Relaxed point defects in BaPd2BiSb (P21/m)

Each is one defect in a periodic cell, named by the atoms that it adds and removes. Nearby atoms may have rearranged, and its site needn't be the most stable one. Unless it was free, the lattice is the bulk crystal's, which may come from another functional.

One Pd vacancy (Ba12Bi12Pd23Sb12), relaxed in r2SCAN+rVV10:
59
Lattice="-9.6208 0 -0.0115 0.1564 0 -10.8711 0.3128 -14.3561 -21.7421" pbc="T T T"
Ba -8.007 -13.16 -30.055
Ba -3.19 -13.16 -30.028
Bi -8.025 -10.814 -27.187
Bi -3.216 -10.799 -27.214
Bi -5.678 -13.16 -27.136
Bi -0.767 -13.16 -27.115
Pd -3.24 -13.16 -25.675
Ba -5.643 -10.765 -24.332
Ba -0.839 -10.759 -24.33
Sb -7.937 -13.16 -22.955
Sb -3.147 -13.16 -23.013
Sb -7.97 -8.366 -23.022
Sb -3.161 -8.377 -23.023
Pd -8.303 -10.761 -21.771
Pd -3.481 -10.769 -21.757
Pd -5.489 -13.16 -21.726
Pd -0.69 -13.16 -21.748
Pd -5.512 -8.362 -21.743
Pd -0.699 -8.375 -21.732
Sb -5.835 -10.761 -20.492
Sb -1.027 -10.768 -20.477
Ba -8.161 -8.38 -19.166
Ba -3.351 -8.372 -19.162
Pd -5.773 -10.795 -17.82
Pd -0.951 -10.797 -17.806
Pd -5.769 -5.982 -17.792
Pd -0.95 -5.982 -17.791
Bi -5.794 -8.393 -16.312
Bi -0.961 -8.389 -16.309
Bi -8.179 -5.982 -16.317
Bi -3.369 -5.982 -16.321
Pd -8.2 -8.397 -14.816
Pd -3.387 -8.385 -14.824
Pd -8.2 -3.566 -14.816
Pd -3.387 -3.578 -14.824
Ba -5.799 -5.982 -13.471
Ba -0.992 -5.982 -13.462
Sb -8.127 -3.598 -12.151
Sb -3.317 -3.587 -12.151
Pd -8.446 -5.982 -10.885
Pd -3.639 -5.982 -10.888
Pd -5.669 -3.601 -10.872
Pd -0.856 -3.588 -10.861
Pd -8.459 -1.203 -10.9
Pd -3.637 -1.194 -10.886
Sb -5.986 -5.982 -9.594
Sb -1.177 -5.982 -9.596
Sb -5.992 -1.202 -9.621
Sb -1.183 -1.196 -9.606
Ba -8.318 -3.583 -8.295
Ba -3.507 -3.591 -8.291
Pd -5.929 -1.169 -6.949
Pd -1.107 -1.167 -6.934
Bi -3.529 -1.165 -5.471
Bi -5.95 -3.57 -5.441
Bi -1.118 -3.574 -5.438
Bi -8.338 -1.149 -5.445
Ba -5.955 -1.199 -2.59
Ba -1.152 -1.205 -2.588

One Bi vacancy (Ba12Bi11Pd24Sb12), relaxed in r2SCAN+rVV10:
59
Lattice="-9.6208 0 -0.0115 0.1564 0 -10.8711 0.3128 -14.3561 -21.7421" pbc="T T T"
Ba -7.947 -13.16 -30
Ba -3.247 -13.16 -29.991
Bi -0.812 -13.16 -27.204
Bi -7.914 -10.881 -27.2
Bi -3.324 -10.871 -27.199
Pd -8.113 -13.16 -25.593
Pd -3.145 -13.16 -25.603
Ba -5.634 -10.823 -24.376
Ba -0.827 -10.782 -24.353
Sb -7.96 -13.16 -22.968
Sb -3.131 -13.16 -22.973
Sb -7.985 -8.387 -23.04
Sb -3.164 -8.373 -23.044
Pd -3.463 -10.751 -21.751
Pd -5.519 -8.363 -21.766
Pd -5.486 -13.16 -21.737
Pd -0.683 -13.16 -21.681
Pd -8.318 -10.756 -21.75
Pd -0.721 -8.408 -21.738
Sb -5.835 -10.755 -20.528
Sb -1.028 -10.785 -20.421
Ba -8.17 -8.377 -19.153
Ba -3.348 -8.374 -19.15
Pd -5.77 -10.67 -17.901
Pd -5.77 -5.982 -17.808
Pd -0.961 -5.982 -17.822
Pd -0.953 -10.779 -17.726
Bi -5.788 -8.356 -16.286
Bi -0.971 -8.413 -16.299
Bi -8.201 -5.982 -16.312
Bi -3.361 -5.982 -16.309
Bi -5.788 -3.607 -16.286
Pd -8.199 -8.437 -14.851
Pd -3.386 -8.431 -14.853
Pd -8.199 -3.526 -14.851
Pd -3.386 -3.533 -14.853
Ba -5.81 -5.982 -13.463
Ba -0.991 -5.982 -13.465
Sb -8.141 -3.577 -12.169
Sb -3.321 -3.591 -12.172
Pd -8.421 -5.982 -10.902
Pd -3.637 -5.982 -10.901
Pd -5.675 -3.601 -10.895
Pd -0.877 -3.555 -10.867
Pd -8.474 -1.207 -10.878
Pd -3.62 -1.212 -10.88
Sb -5.991 -1.208 -9.657
Sb -5.983 -5.982 -9.608
Sb -1.167 -5.982 -9.623
Sb -1.184 -1.178 -9.55
Ba -8.326 -3.587 -8.282
Ba -3.505 -3.59 -8.279
Pd -5.926 -1.294 -7.03
Pd -1.11 -1.184 -6.855
Bi -8.227 -1.082 -5.458
Bi -3.637 -1.092 -5.457
Bi -1.127 -3.55 -5.428
Ba -1.14 -1.181 -2.611
Ba -5.946 -1.14 -2.634

One Sb vacancy (Ba12Bi12Pd24Sb11), relaxed in r2SCAN+rVV10:
59
Lattice="-9.6208 0 -0.0115 0.1564 0 -10.8711 0.3128 -14.3561 -21.7421" pbc="T T T"
Ba -7.97 -13.16 -30.173
Ba -3.156 -13.16 -29.953
Bi -5.58 -13.16 -27.252
Bi -0.805 -13.16 -27.231
Pd -8.005 -13.16 -26
Pd -3.204 -13.16 -25.825
Ba -5.718 -10.8 -24.293
Ba -0.732 -10.812 -24.256
Sb -3.264 -13.16 -23.247
Sb -7.979 -8.185 -23.157
Sb -3.182 -8.407 -23
Pd -3.32 -10.844 -21.814
Pd -5.602 -8.423 -21.8
Pd -0.7 -8.359 -21.791
Pd -5.25 -13.16 -21.586
Pd -8.08 -10.229 -21.56
Pd -1.341 -13.16 -21.528
Sb -5.745 -10.816 -20.506
Sb -0.85 -10.779 -20.521
Ba -3.333 -8.397 -19.218
Ba -8.149 -8.324 -19.125
Pd -0.942 -10.74 -17.852
Pd -5.725 -10.739 -17.842
Pd -5.751 -5.982 -17.83
Pd -0.971 -5.982 -17.833
Bi -8.16 -10.73 -16.395
Bi -8.177 -5.982 -16.356
Bi -3.338 -10.728 -16.314
Bi -5.738 -8.375 -16.306
Bi -0.981 -8.374 -16.3
Bi -3.363 -5.982 -16.349
Bi -5.738 -3.588 -16.306
Bi -0.981 -3.589 -16.3
Pd -8.182 -8.374 -14.899
Pd -8.182 -3.589 -14.899
Pd -3.364 -8.378 -14.785
Pd -3.364 -3.585 -14.785
Ba -5.712 -5.982 -13.52
Ba -1.065 -5.982 -13.487
Sb -8.136 -3.779 -12.286
Sb -3.338 -3.556 -12.129
Pd -8.472 -5.982 -10.887
Pd -3.691 -5.982 -10.895
Pd -0.856 -3.604 -10.92
Pd -5.758 -3.541 -10.929
Pd -3.476 -1.119 -10.943
Pd -8.237 -1.734 -10.689
Sb -1.007 -1.185 -9.65
Sb -6.012 -5.982 -9.624
Sb -1.2 -5.982 -9.632
Sb -5.901 -1.147 -9.635
Ba -8.306 -3.639 -8.254
Ba -3.49 -3.567 -8.347
Pd -5.882 -1.224 -6.971
Pd -1.098 -1.224 -6.981
Bi -8.316 -1.234 -5.524
Bi -3.495 -1.236 -5.443
Ba -6.031 -1.164 -2.551
Ba -1.045 -1.152 -2.514
